Relaxed surfaces of TiNOMg (P4/nmm)

Miller indices refer to the conventional cell with roughly a = 3.0 Å, c = 8.6 Å. A slab's termination, or an adsorbate's site, needn't be the most stable one. Unless it was free, the lattice is the bulk crystal's, which may come from another functional.

A (001) slab (4 Mg, 4 N, 4 O and 4 Ti atoms), relaxed in r2SCAN:
16
Lattice="2.961 0 0 0 2.961 0 0 0 29.8677" pbc="T T F"
O 0.74 0.74 7.332
Mg 2.221 2.221 7.385
N 2.221 2.221 9.523
Ti 0.74 0.74 9.615
Ti 2.221 2.221 11.618
N 0.74 0.74 11.716
Mg 0.74 0.74 13.875
O 2.221 2.221 13.882
O 0.74 0.74 15.986
Mg 2.221 2.221 15.993
Ti 0.74 0.74 18.25
N 2.221 2.221 18.152
N 0.74 0.74 20.345
Ti 2.221 2.221 20.252
Mg 0.74 0.74 22.483
O 2.221 2.221 22.536
